Relaxed structures from a DFT study of the surface groups on amorphous SiO2 with 2.1 OSiMe3 and 2.1 OH per nm²

They can include metastable forms, forms that only their symmetry keeps from distorting, and reference structures, such as a clean host or a free molecule. Many lattices were held, and may come from another functional. Learned potentials proposed many of the starting structures, and made any amorphous part.

A slab (9 C, 36 H, 60 O and 32 Si atoms), relaxed in r2SCAN+rVV10 with the first 34 atoms held:
137
Lattice="12.0482 0 0 -0.1842 12.0409 0 0 0 24" pbc="T T F"
H 6.495 8.504 4.75
H 5.891 4.253 4.939
H 1.397 2.37 4.971
H 11.44 11.547 4.986
O 0.269 11.59 5.368
O 0.771 2.226 5.683
O 8.161 3.645 5.842
H 10.633 4.226 5.962
Si 6.606 3.958 6.186
Si 6.571 8.685 6.199
Si 0.771 0.764 6.404
O 7.192 10.182 6.493
H 2.94 4.14 6.634
Si 9.444 3.98 6.777
O 7.549 7.546 6.842
O 5.076 8.57 6.836
O 5.941 2.668 6.897
O 2.237 0.405 6.96
O 6.488 5.182 7.231
O 9.145 0.083 7.454
O 11.695 0.874 7.534
O 9.067 5.368 7.56
O 3.884 10.753 7.625
O 9.703 2.679 7.701
Si 7.654 6.183 7.718
Si 7.948 10.878 7.75
Si 3.326 0.06 8.097
Si 10.2 1.178 8.051
Si 4.285 9.267 8.062
O 8.806 9.659 8.397
O 2.967 8.441 8.585
O 6.863 11.426 8.851
O 5.329 9.28 9.312
O 2.308 11.819 9.435
Si 3.015 4.297 8.081
O 3.02 5.894 8.201
O 4.473 1.162 8.411
Si 5.364 2.515 8.417
O 4.384 3.745 8.744
O 1.804 3.602 8.909
O 7.318 6.439 9.279
Si 2.855 7.017 9.32
O 6.538 2.613 9.547
O 10.338 1.093 9.657
O 1.413 6.782 10.024
Si 9.203 9.473 9.961
O 10.684 10.023 10.217
O 11.738 3.258 10.317
O 4.144 7.021 10.322
Si 1.307 3.318 10.43
O 9.044 3.165 10.54
O 9.013 7.963 10.471
Si 7.102 11.477 10.451
Si 10.458 2.351 10.687
Si 7.669 7.078 10.716
Si 4.968 8.394 10.66
O 7.938 0.849 10.83
Si 7.607 2.43 10.754
Si 2.012 0.295 10.889
O 8.177 10.351 10.856
O 1.983 1.929 10.971
O 0.319 11.837 11.117
O 6.413 7.986 11.256
O 1.701 4.58 11.402
O 5.845 11.266 11.446
Si 1.17 6.126 11.496
Si 11.409 10.619 11.533
O 3.961 9.243 11.595
O 7.969 6.003 11.868
O 2.762 11.623 12.014
O 11.704 6.159 12.077
O 0.242 9.376 12.07
O 10.724 1.827 12.185
O 7.094 2.775 12.255
O 1.946 7.195 12.463
O 10.307 11.247 12.573
Si 3.36 10.269 12.695
Si 1.144 8.486 13.087
H 7.961 10.25 13.07
Si 5.948 11.223 13.093
Si 10.286 0.699 13.252
H 4.282 3.431 13.49
Si 8.311 6.238 13.458
O 9.719 7.053 13.548
O 6.211 0.692 13.627
O 8.747 1.055 13.641
Si 7.333 1.847 13.586
Si 11.249 6.561 13.614
O 2.268 9.51 13.627
O 7.143 10.239 13.586
H 5.253 4.903 13.665
O 4.566 10.657 13.684
H 6.994 8.005 13.964
O 0.098 7.844 14.136
C 4.656 4.165 14.211
O 8.597 4.85 14.194
O 7.134 7.077 14.189
H 7.941 4.193 14.478
O 11.186 0.75 14.574
H 3.791 4.695 14.622
O 11.539 5.327 14.581
O 7.08 2.786 14.876
H 10.533 9.669 14.959
H 0.491 2.64 15.477
H 9.072 10.508 15.503
H 1.284 10.95 15.499
H 4.428 1.213 15.589
Si 5.646 3.368 15.57
H 1.889 3.71 15.59
C 10.121 10.307 15.745
Si 11.086 11.882 15.976
C 0.943 3.44 16.069
Si 11.859 4.912 16.154
C 4.744 1.941 16.341
C 0.836 11.55 16.297
H 1.586 0.442 16.372
H 6.684 5.469 16.353
H 9.723 3.712 16.482
H 1.593 6.605 16.497
H 10.13 9.726 16.674
C 6.2 4.611 16.829
H 3.848 2.298 16.86
C 10.248 4.521 16.995
H 9.589 5.395 16.983
C 0.659 6.34 17
H 0.028 7.233 17.01
H 9.477 1.114 17.103
H 5.369 1.421 17.073
H 1.172 3.045 17.064
H 0.97 11 17.234
C 10.51 0.842 17.345
H 5.343 4.988 17.396
H 11.063 1.766 17.529
H 6.905 4.17 17.539
H 10.401 4.226 18.038
H 0.897 6.086 18.038
H 10.493 0.269 18.277

A slab (9 C, 36 H, 60 O and 32 Si atoms), relaxed in rev-vdW-DF2 with the first 34 atoms held:
137
Lattice="12.0482 0 0 -0.1842 12.0409 0 0 0 24" pbc="T T F"
H 6.495 8.504 4.75
H 5.891 4.253 4.939
H 1.397 2.37 4.971
H 11.44 11.547 4.986
O 0.269 11.59 5.368
O 0.771 2.226 5.683
O 8.161 3.645 5.842
H 10.633 4.226 5.962
Si 6.606 3.958 6.186
Si 6.571 8.685 6.199
Si 0.771 0.764 6.404
O 7.192 10.182 6.493
H 2.94 4.14 6.634
Si 9.444 3.98 6.777
O 7.549 7.546 6.842
O 5.076 8.57 6.836
O 5.941 2.668 6.897
O 2.237 0.405 6.96
O 6.488 5.182 7.231
O 9.145 0.083 7.454
O 11.695 0.874 7.534
O 9.067 5.368 7.56
O 3.884 10.753 7.625
O 9.703 2.679 7.701
Si 7.654 6.183 7.718
Si 7.948 10.878 7.75
Si 3.326 0.06 8.097
Si 10.2 1.178 8.051
Si 4.285 9.267 8.062
O 8.806 9.659 8.397
O 2.967 8.441 8.585
O 6.863 11.426 8.851
O 5.329 9.28 9.312
O 2.308 11.819 9.435
Si 2.999 4.293 8.084
O 2.955 5.901 8.193
O 4.479 1.165 8.432
Si 5.366 2.529 8.432
O 4.387 3.776 8.766
O 1.791 3.569 8.911
O 7.311 6.423 9.295
Si 2.833 7.018 9.339
O 6.547 2.634 9.568
O 10.341 1.09 9.674
Si 9.22 9.462 9.967
O 1.387 6.813 10.073
O 10.709 10.027 10.219
O 4.148 6.991 10.327
O 11.743 3.274 10.354
Si 1.322 3.316 10.459
O 9.045 7.939 10.482
Si 7.103 11.472 10.466
O 9.048 3.187 10.583
Si 10.463 2.349 10.723
Si 7.681 7.061 10.741
Si 4.969 8.382 10.67
Si 7.603 2.443 10.795
Si 2.039 0.29 10.915
O 7.943 0.85 10.868
O 8.185 10.338 10.877
O 2.021 1.933 11.015
O 0.337 11.839 11.168
O 6.423 7.989 11.282
O 1.734 4.584 11.433
O 5.841 11.252 11.473
Si 1.169 6.128 11.552
O 3.94 9.218 11.614
Si 11.414 10.61 11.568
O 7.971 5.987 11.914
O 2.808 11.632 12.049
O 11.694 6.144 12.145
O 0.238 9.346 12.105
O 10.742 1.825 12.233
O 7.072 2.79 12.302
O 1.963 7.18 12.541
O 10.295 11.23 12.615
Si 3.376 10.255 12.737
H 8.008 10.238 13.069
Si 5.975 11.204 13.132
Si 1.145 8.481 13.156
Si 10.293 0.695 13.312
H 4.201 3.323 13.509
Si 8.285 6.25 13.521
Si 7.318 1.858 13.646
O 9.702 7.079 13.617
O 7.198 10.229 13.618
O 6.199 0.683 13.682
O 8.748 1.073 13.712
H 5.136 4.839 13.66
Si 11.236 6.558 13.692
O 2.265 9.527 13.694
O 4.6 10.602 13.74
H 6.99 8.055 14.019
C 4.551 4.09 14.221
O 7.089 7.106 14.232
O 0.095 7.849 14.223
O 8.573 4.867 14.289
O 11.201 0.723 14.643
H 7.904 4.199 14.564
H 3.661 4.608 14.618
O 11.519 5.316 14.67
O 7.039 2.805 14.941
H 10.487 9.632 15.03
H 0.46 2.636 15.567
Si 5.561 3.355 15.617
H 9.022 10.478 15.603
H 1.274 10.896 15.617
H 4.409 1.144 15.679
H 1.88 3.699 15.692
C 10.082 10.272 15.83
Si 11.063 11.849 16.066
C 0.924 3.432 16.172
Si 11.854 4.926 16.263
C 4.717 1.896 16.423
H 6.512 5.529 16.373
C 0.816 11.503 16.416
H 1.577 0.397 16.503
H 9.685 3.763 16.634
H 1.626 6.615 16.559
H 10.107 9.683 16.764
C 6.061 4.65 16.863
H 3.816 2.229 16.964
H 9.431 1.12 17.149
H 5.385 1.405 17.15
C 10.239 4.572 17.136
H 9.594 5.467 17.131
C 0.69 6.362 17.084
H 0.064 7.269 17.101
H 1.15 3.026 17.173
C 10.458 0.825 17.425
H 5.175 4.997 17.422
H 0.928 10.946 17.362
H 11.027 1.74 17.644
H 6.784 4.247 17.591
H 0.945 6.107 18.127
H 10.41 4.28 18.186
H 10.398 0.232 18.354

A slab (9 C, 36 H, 60 O and 32 Si atoms), relaxed in PBEsol with the first 34 atoms held:
137
Lattice="12.0482 0 0 -0.1842 12.0409 0 0 0 24" pbc="T T F"
H 6.495 8.504 4.75
H 5.891 4.253 4.939
H 1.397 2.37 4.971
H 11.44 11.547 4.986
O 0.269 11.59 5.368
O 0.771 2.226 5.683
O 8.161 3.645 5.842
H 10.633 4.226 5.962
Si 6.606 3.958 6.186
Si 6.571 8.685 6.199
Si 0.771 0.764 6.404
O 7.192 10.182 6.493
H 2.94 4.14 6.634
Si 9.444 3.98 6.777
O 7.549 7.546 6.842
O 5.076 8.57 6.836
O 5.941 2.668 6.897
O 2.237 0.405 6.96
O 6.488 5.182 7.231
O 9.145 0.083 7.454
O 11.695 0.874 7.534
O 9.067 5.368 7.56
O 3.884 10.753 7.625
O 9.703 2.679 7.701
Si 7.654 6.183 7.718
Si 7.948 10.878 7.75
Si 3.326 0.06 8.097
Si 10.2 1.178 8.051
Si 4.285 9.267 8.062
O 8.806 9.659 8.397
O 2.967 8.441 8.585
O 6.863 11.426 8.851
O 5.329 9.28 9.312
O 2.308 11.819 9.435
Si 3.003 4.295 8.093
O 2.967 5.901 8.203
O 4.477 1.166 8.414
Si 5.366 2.527 8.428
O 4.39 3.77 8.764
O 1.794 3.583 8.923
O 7.322 6.418 9.294
Si 2.836 7.02 9.344
O 6.537 2.616 9.572
O 10.345 1.084 9.667
Si 9.209 9.466 9.968
O 1.394 6.804 10.077
O 10.697 10.02 10.224
O 4.142 7.002 10.336
O 11.74 3.266 10.357
Si 1.316 3.317 10.461
O 9.035 7.945 10.474
Si 7.1 11.471 10.462
O 9.05 3.172 10.575
Si 10.463 2.336 10.717
Si 7.677 7.068 10.737
Si 4.965 8.387 10.665
Si 7.609 2.426 10.786
Si 2.029 0.292 10.905
O 7.956 0.84 10.852
O 8.173 10.333 10.885
O 2.007 1.931 11.008
O 0.33 11.834 11.141
O 6.417 7.989 11.266
O 1.727 4.579 11.437
O 5.835 11.277 11.466
Si 1.181 6.126 11.559
O 3.956 9.231 11.616
Si 11.424 10.602 11.557
O 7.974 6.012 11.92
O 2.792 11.632 12.036
O 0.264 9.346 12.074
O 10.741 1.805 12.22
O 11.718 6.134 12.174
O 7.087 2.771 12.294
O 1.979 7.186 12.533
O 10.324 11.213 12.619
Si 3.373 10.267 12.726
H 7.943 10.215 12.955
Si 1.159 8.487 13.134
Si 5.963 11.217 13.12
Si 10.304 0.674 13.298
Si 8.288 6.309 13.521
Si 7.344 1.839 13.63
O 9.725 7.097 13.605
O 7.182 10.225 13.574
O 6.208 0.684 13.697
O 8.754 1.029 13.677
Si 11.253 6.58 13.706
O 2.272 9.532 13.682
O 4.585 10.636 13.732
H 4.174 3.283 13.892
H 7.046 8.168 13.965
H 5.032 4.844 14.053
O 7.124 7.22 14.2
O 0.108 7.878 14.21
O 8.529 4.948 14.33
H 7.893 4.215 14.514
O 11.199 0.737 14.634
C 4.558 4.021 14.615
O 11.522 5.372 14.726
O 7.137 2.799 14.925
H 3.694 4.45 15.151
H 10.614 9.637 15.195
H 9.073 10.473 15.541
H 0.342 2.705 15.738
Si 5.761 3.27 15.823
H 1.823 3.686 15.831
H 1.267 11.037 15.8
C 10.108 10.323 15.895
H 4.768 0.993 15.956
Si 11.017 11.939 16.096
C 0.848 3.5 16.313
Si 11.859 5.049 16.33
H 6.758 5.435 16.511
C 0.756 11.67 16.546
H 1.482 0.588 16.61
H 1.708 6.658 16.553
C 5.076 1.766 16.679
H 9.655 3.998 16.761
H 10.047 9.814 16.873
H 9.288 1.167 17.037
C 6.376 4.54 17.033
C 0.757 6.474 17.081
H 0.172 7.408 17.05
C 10.25 4.796 17.234
H 9.64 5.716 17.216
H 4.192 2.044 17.278
H 1.038 3.129 17.335
C 10.321 0.952 17.36
H 5.819 1.321 17.364
H 10.832 1.913 17.527
H 0.839 11.167 17.525
H 7.183 4.141 17.67
H 5.55 4.86 17.691
H 0.993 6.255 18.138
H 10.267 0.422 18.327
H 10.428 4.524 18.29
